Relaxed structures: R-3m RbErS2(10-14) on P63/mmc MoSe2(0001)

3 cells of RbErS2(10-14) on 11 of MoSe2(0001), with [20-2-1] along [5-4-10]; the film is strained by +1.6% and −3.8% in the plane and +0.7% along its normal. The learned potential PET-MAD placed the film on the substrate, for up to three pairs of terminations. DFT then relaxed up to 6 Å on each side of the interface, with the rest of the substrate held and the rest of the film rigid, and the same atoms of each slab alone.

The interface (21 Er, 44 Mo, 21 Rb, 42 S and 88 Se atoms), relaxed in r2SCAN+rVV10:
216
Lattice="-1.655 8.5995 0 -11.5849 -2.8665 0 0 0 60.48" pbc="T T F"
Se -9.925 -1.911 7.81
Se -11.58 0.955 7.81
Se -8.27 0.955 7.81
Se -4.96 0.955 7.81
Se -1.65 0.955 7.81
Se -9.925 3.822 7.81
Se -6.615 3.822 7.81
Se -3.305 3.822 7.81
Se -8.27 6.688 7.81
Se -4.96 6.688 7.81
Se -1.65 6.688 7.81
Mo -11.582 -0.956 9.465
Mo -8.272 -0.956 9.465
Mo -4.962 -0.956 9.465
Mo -9.927 1.91 9.465
Mo -6.617 1.91 9.465
Mo -3.307 1.91 9.465
Mo -11.582 4.777 9.465
Mo -8.272 4.777 9.465
Mo -4.962 4.777 9.465
Mo -1.652 4.777 9.465
Mo -3.307 7.643 9.465
Se -9.928 -1.912 11.114
Se -11.582 0.954 11.114
Se -8.273 0.954 11.114
Se -4.963 0.954 11.114
Se -1.653 0.954 11.114
Se -9.928 3.821 11.114
Se -6.617 3.821 11.114
Se -3.308 3.821 11.114
Se -8.273 6.687 11.114
Se -4.963 6.687 11.114
Se -1.653 6.687 11.114
Se -11.585 -0.955 14.399
Se -8.275 -0.956 14.399
Se -4.965 -0.955 14.399
Se -9.93 1.911 14.399
Se -6.62 1.911 14.399
Se -3.31 1.911 14.399
Se -11.585 4.777 14.399
Se -8.275 4.778 14.399
Se -4.965 4.777 14.399
Se -1.655 4.777 14.399
Se -3.31 7.644 14.399
Mo -9.93 -1.911 16.058
Mo -11.585 0.956 16.058
Mo -8.275 0.956 16.058
Mo -4.965 0.956 16.058
Mo -1.655 0.956 16.058
Mo -9.93 3.822 16.058
Mo -6.62 3.822 16.058
Mo -3.31 3.822 16.058
Mo -8.275 6.689 16.058
Mo -4.965 6.689 16.058
Mo -1.655 6.689 16.058
Se -11.585 -0.955 17.717
Se -8.275 -0.956 17.717
Se -4.965 -0.955 17.717
Se -9.93 1.911 17.717
Se -6.62 1.911 17.717
Se -3.31 1.911 17.717
Se -11.585 4.777 17.717
Se -8.275 4.778 17.717
Se -4.965 4.777 17.717
Se -1.655 4.777 17.717
Se -3.31 7.644 17.717
Se -9.93 -1.911 20.962
Se -11.585 0.956 20.962
Se -8.275 0.956 20.962
Se -4.965 0.956 20.962
Se -1.655 0.956 20.962
Se -9.93 3.822 20.962
Se -6.62 3.822 20.962
Se -3.31 3.822 20.962
Se -8.275 6.689 20.962
Se -4.965 6.689 20.962
Se -1.655 6.689 20.962
Mo -11.585 -0.955 22.621
Mo -8.275 -0.956 22.621
Mo -4.965 -0.955 22.621
Mo -9.93 1.911 22.621
Mo -6.62 1.911 22.621
Mo -3.31 1.911 22.621
Mo -11.585 4.777 22.621
Mo -8.275 4.778 22.621
Mo -4.965 4.777 22.621
Mo -1.655 4.777 22.621
Mo -3.31 7.644 22.621
Se -9.93 -1.911 24.28
Se -11.585 0.956 24.28
Se -8.275 0.956 24.28
Se -4.965 0.956 24.28
Se -1.655 0.956 24.28
Se -9.93 3.822 24.28
Se -6.62 3.822 24.28
Se -3.31 3.822 24.28
Se -8.275 6.689 24.28
Se -4.965 6.689 24.28
Se -1.655 6.689 24.28
Se -11.597 -0.957 27.545
Se -8.278 -0.959 27.529
Se -4.961 -0.949 27.548
Se -9.941 1.91 27.524
Se -6.617 1.916 27.541
Se -11.593 4.779 27.528
Se -8.271 4.787 27.529
Se -1.673 4.778 27.546
Se -3.312 1.917 27.564
Se -4.967 4.79 27.555
Se -3.315 7.651 27.554
Mo -9.931 -1.914 29.191
Mo -11.594 0.962 29.191
Mo -8.286 0.954 29.178
Mo -4.972 0.954 29.207
Mo -1.655 0.955 29.217
Mo -9.93 3.826 29.174
Mo -6.63 3.833 29.196
Mo -3.322 3.833 29.217
Mo -8.279 6.693 29.195
Mo -4.969 6.698 29.215
Mo -1.653 6.69 29.197
Se -8.28 -0.955 30.84
Se -11.569 -0.946 30.85
Se -9.935 1.921 30.832
Se -6.646 1.916 30.838
Se -11.569 4.775 30.844
Se -8.289 4.785 30.849
Se -4.979 -0.958 30.868
Se -3.32 1.916 30.867
Se -4.989 4.788 30.874
Se -1.657 4.783 30.865
Se -3.297 7.639 30.868
Rb -9.244 0.415 34.01
Rb -5.364 1.366 34.029
Rb -1.528 2.333 34.014
S -12.42 5.927 34.104
S -8.541 6.865 34.08
S -4.697 7.821 34.099
S -11.617 2.448 34.539
S -7.757 3.389 34.541
Er -10.095 4.734 34.517
Er -6.226 5.673 34.516
Er -2.372 6.644 34.524
S -3.884 4.35 34.557
S -10.093 4.693 37.123
S -6.234 5.644 37.124
S -2.369 6.604 37.129
Rb -10.788 -1.83 37.267
Rb -6.926 -0.875 37.253
Rb -3.064 0.08 37.263
Er -11.618 2.391 37.271
Er -7.757 3.345 37.27
Er -3.895 4.302 37.276
S -9.293 1.115 37.502
S -5.431 2.07 37.504
S -1.568 3.027 37.503
S -11.647 2.499 40.009
S -7.785 3.454 40.009
S -3.924 4.41 40.009
Er -9.317 1.188 40.253
Er -5.456 2.144 40.253
Er -1.594 3.099 40.253
Rb -10.142 5.489 40.253
Rb -6.281 6.444 40.253
Rb -2.419 7.4 40.253
S -10.848 -1.078 40.498
S -6.986 -0.123 40.498
S -3.125 0.833 40.498
S -9.382 1.24 42.99
S -5.52 2.196 42.99
S -1.659 3.151 42.99
Er -10.914 -1.026 43.235
Er -7.052 -0.071 43.235
Er -3.191 0.885 43.235
Rb -11.739 3.275 43.235
Rb -7.877 4.23 43.235
Rb -4.016 5.186 43.235
S -10.238 6.263 43.479
S -6.376 7.218 43.479
S -2.515 8.174 43.479
S -10.979 -0.974 45.972
S -7.117 -0.018 45.972
S -3.255 0.937 45.972
Rb -9.474 2.016 46.216
Rb -5.612 2.971 46.216
Rb -1.751 3.927 46.216
Er -10.304 6.315 46.216
Er -6.442 7.27 46.216
Er -2.581 8.226 46.216
S -11.834 4.049 46.461
S -7.973 5.004 46.461
S -4.111 5.96 46.461
S -10.323 6.374 49.015
S -6.461 7.33 49.015
S -2.6 8.285 49.015
Er -11.858 4.121 49.24
Er -7.997 5.076 49.24
Er -4.135 6.032 49.24
Rb -11.028 -0.263 49.266
Rb -7.166 0.693 49.266
Rb -3.305 1.648 49.266
S -9.519 2.743 49.361
S -5.657 3.699 49.361
S -1.795 4.654 49.361
Er -9.518 2.675 52.009
Er -5.656 3.631 52.009
S -11.857 4.051 52.011
Er -1.795 4.586 52.009
S -7.995 5.007 52.011
S -4.134 5.962 52.011
S -11.065 0.524 52.481
S -7.204 1.48 52.481
S -3.342 2.435 52.481
Rb -8.693 -1.565 52.576
Rb -4.832 -0.61 52.576
Rb -0.97 0.346 52.576

The strained slab of R-3m RbErS2(10-14) alone (21 Er, 21 Rb and 42 S atoms), relaxed in r2SCAN+rVV10:
84
Lattice="-1.655 8.5995 0 -11.5849 -2.8665 0 0 0 32" pbc="T T F"
Rb -9.252 0.408 6.712
Rb -5.39 1.363 6.712
Rb -1.529 2.319 6.712
S -12.406 5.919 6.824
S -8.545 6.874 6.824
S -4.683 7.83 6.824
S -11.618 2.446 7.298
S -7.757 3.401 7.298
S -3.895 4.356 7.298
Er -10.093 4.75 7.307
Er -6.231 5.705 7.307
Er -2.369 6.661 7.307
S -10.093 4.686 9.903
S -6.232 5.641 9.903
S -2.37 6.597 9.903
Rb -10.788 -1.832 10.009
Rb -6.926 -0.876 10.009
Rb -3.065 0.079 10.009
Er -11.617 2.378 10.035
Er -7.756 3.333 10.035
Er -3.894 4.289 10.035
S -9.292 1.106 10.258
S -5.431 2.062 10.258
S -1.569 3.017 10.258
S -11.644 2.47 12.774
S -7.782 3.425 12.774
S -3.921 4.381 12.774
Er -9.314 1.159 13.019
Er -5.452 2.115 13.019
Er -1.591 3.07 13.019
Rb -10.139 5.46 13.019
Rb -6.278 6.415 13.019
Rb -2.416 7.371 13.019
S -10.845 -1.107 13.263
S -6.983 -0.151 13.263
S -3.121 0.804 13.263
S -9.379 1.211 15.756
S -5.517 2.167 15.756
S -1.656 3.122 15.756
Er -10.911 -1.055 16
Er -7.049 -0.1 16
Er -3.188 0.856 16
Rb -11.736 3.246 16
Rb -7.874 4.201 16
Rb -4.013 5.157 16
S -10.235 6.234 16.245
S -6.373 7.189 16.245
S -2.511 8.145 16.245
S -10.976 -1.003 18.737
S -7.114 -0.047 18.737
S -3.252 0.908 18.737
Rb -9.471 1.987 18.982
Rb -5.609 2.942 18.982
Rb -1.748 3.898 18.982
Er -10.301 6.286 18.982
Er -6.439 7.241 18.982
Er -2.578 8.197 18.982
S -11.831 4.02 19.226
S -7.97 4.975 19.226
S -4.108 5.931 19.226
S -10.32 6.345 21.78
S -6.458 7.301 21.78
S -2.596 8.256 21.78
Rb -11.025 -0.292 22.032
Rb -7.163 0.664 22.032
Rb -3.302 1.619 22.032
Er -11.855 4.092 22.005
Er -7.994 5.047 22.005
Er -4.132 6.003 22.005
S -9.515 2.714 22.127
S -5.654 3.67 22.127
S -1.792 4.625 22.127
Er -9.515 2.646 24.774
Er -5.653 3.602 24.774
S -11.854 4.022 24.777
Er -1.792 4.557 24.774
S -7.992 4.978 24.777
S -4.13 5.933 24.777
S -11.062 0.495 25.246
S -7.201 1.451 25.246
S -3.339 2.406 25.246
Rb -8.69 -1.594 25.342
Rb -4.828 -0.639 25.342
Rb -0.967 0.317 25.342
